Relaxed structures: InAs0.75P0.125Sb0.125/GaAs0.25P0.0625Sb0.6875 on GaSb(001)

Each layer is strained to the substrate's lattice, and an alloy is one quasirandom cell.

Bulk InAs0.75P0.125Sb0.125, strained in its (001) plane (12 As, 16 In, 2 P and 2 Sb atoms), relaxed in r2SCAN+rVV10:
32
Lattice="8.6394 0 0 0 8.6394 0 0 0 12.2465" pbc="T T T"
In 8.637 0.021 0.742
In 0.086 4.303 0.668
In 4.231 4.322 0.682
In 4.321 0 0.754
As 2.151 0.028 2.283
As 6.487 0.041 2.279
As 2.15 4.287 2.284
Sb 6.486 4.296 2.284
In 2.075 6.474 3.753
In 6.576 6.579 3.827
In 2.199 2.159 3.88
In 6.433 2.079 3.953
As 0.009 2.154 5.394
P 4.306 2.153 5.402
As 0.02 6.483 5.404
Sb 4.309 6.483 5.395
In 0.01 0.005 6.914
In 8.595 4.31 6.931
In 4.31 0.126 6.955
In 4.365 4.192 6.968
As 2.15 0.019 8.434
As 6.488 0.017 8.439
As 2.153 4.298 8.427
P 6.488 4.295 8.434
In 2.148 2.149 9.948
In 6.491 2.201 9.932
In 6.473 6.432 9.901
In 2.166 6.488 9.916
As 0.004 2.147 11.439
As 4.315 2.147 11.443
As 0.005 6.493 11.439
As 4.314 6.493 11.44

Bulk GaAs0.25P0.0625Sb0.6875, strained in its (001) plane (4 As, 16 Ga, 1 P and 11 Sb atoms), relaxed in r2SCAN+rVV10:
32
Lattice="8.6394 0 0 0 8.6394 0 0 0 11.6128" pbc="T T T"
Ga 4.309 4.379 0.557
Ga 4.249 8.584 0.632
Ga 0.001 4.322 0.77
Ga 0.118 8.635 0.838
Sb 2.223 4.327 2.168
Sb 6.41 4.329 2.165
As 2.244 8.628 2.162
Sb 6.438 8.63 2.155
Ga 2.286 2.063 3.588
Ga 2.275 6.572 3.602
Ga 6.352 2.151 3.66
Ga 6.36 6.489 3.678
As 4.303 2.14 5.049
Sb 0.01 2.14 5.052
Sb 0.011 6.5 5.055
As 4.302 6.498 5.051
Ga 4.316 0 6.383
Ga 4.302 4.319 6.364
Ga 0.009 4.326 6.565
Ga 8.636 8.634 6.598
Sb 2.228 4.328 7.991
Sb 6.407 4.326 7.997
Sb 2.23 8.634 7.997
Sb 6.402 8.632 7.998
Ga 6.347 2.144 9.517
Ga 2.288 2.163 9.491
Ga 2.331 6.479 9.524
Ga 6.297 6.496 9.549
Sb 0.016 2.145 10.905
As 4.3 2.151 10.929
Sb 0.014 6.494 10.899
P 4.297 6.491 10.913

A superlattice of the two layers (24 As, 24 Ga, 24 In, 4 P and 20 Sb atoms), relaxed in r2SCAN:
96
Lattice="8.6394 0 0 0 8.6394 0 0 0 35.793" pbc="T T T"
In 4.201 4.319 0.57
In 4.302 0.006 0.723
In 0.143 4.263 0.68
In 0.005 0.064 0.843
Sb 6.466 4.285 2.195
As 2.181 0.041 2.317
As 6.449 0.056 2.284
As 2.198 4.276 2.282
In 2.091 6.466 3.745
In 6.563 6.556 3.779
In 6.412 2.108 3.933
In 2.224 2.169 3.898
As 0.002 2.163 5.362
P 4.316 2.162 5.417
As 0.01 6.476 5.361
Sb 4.322 6.474 5.382
In 0.007 0.005 6.875
In 4.315 0.117 6.941
In 8.595 4.313 6.904
In 4.369 4.2 6.968
As 2.146 0.018 8.409
As 6.495 0.014 8.414
As 2.149 4.303 8.405
P 6.495 4.299 8.411
In 2.153 2.154 9.924
In 6.49 2.202 9.898
In 6.476 6.431 9.874
In 2.164 6.486 9.899
As 4.324 2.155 11.419
As 8.638 2.156 11.401
As 4.322 6.484 11.414
As 8.637 6.485 11.414
In 8.629 0.025 12.933
In 0.065 4.299 12.894
In 4.253 4.323 12.922
In 4.331 8.635 12.959
As 2.145 0.024 14.449
As 6.496 0.04 14.485
As 2.144 4.285 14.483
Sb 6.495 4.299 14.566
In 2.072 6.484 15.926
In 2.183 2.14 16.045
In 6.598 6.615 16.081
In 6.446 2.042 16.196
As 0.045 2.119 17.632
P 4.267 2.105 17.587
As 0.068 6.52 17.646
Sb 4.284 6.508 17.595
Ga 4.308 4.151 18.857
Ga 0.016 4.31 18.901
Ga 0.126 0.013 19.015
Ga 4.195 0.139 18.984
As 2.188 0.038 20.448
Sb 6.456 0.03 20.388
Sb 2.189 4.292 20.403
Sb 6.453 4.282 20.382
Ga 2.26 6.569 21.81
Ga 2.225 2.079 21.882
Ga 6.412 2.15 21.937
Ga 6.366 6.483 21.856
As 4.305 6.496 23.245
As 4.308 2.146 23.264
Sb 0.002 6.493 23.273
Sb 0.009 2.144 23.378
Ga 4.307 4.324 24.579
Ga 4.318 8.638 24.595
Ga 0.009 4.351 24.826
Ga 8.636 8.606 24.852
Sb 2.239 4.337 26.223
Sb 6.4 4.336 26.229
Sb 2.239 8.624 26.23
Sb 6.395 8.625 26.231
Ga 6.344 2.148 27.738
Ga 2.288 2.164 27.718
Ga 2.337 6.477 27.763
Ga 6.292 6.493 27.779
Sb 0.011 2.153 29.133
Sb 0.009 6.487 29.129
P 4.303 6.488 29.138
As 4.304 2.155 29.151
Ga 4.312 4.385 30.398
Ga 4.26 8.578 30.448
Ga 8.639 4.324 30.63
Ga 0.105 8.635 30.667
As 2.254 8.619 31.945
Sb 2.234 4.335 32.013
Sb 6.398 4.34 32.025
Sb 6.424 8.622 31.999
Ga 2.305 2.028 33.37
Ga 2.273 6.608 33.427
Ga 6.319 2.146 33.499
Ga 6.355 6.497 33.558
Sb 0.033 2.105 34.761
As 4.266 2.111 34.89
Sb 0.036 6.536 34.889
As 4.269 6.532 34.908
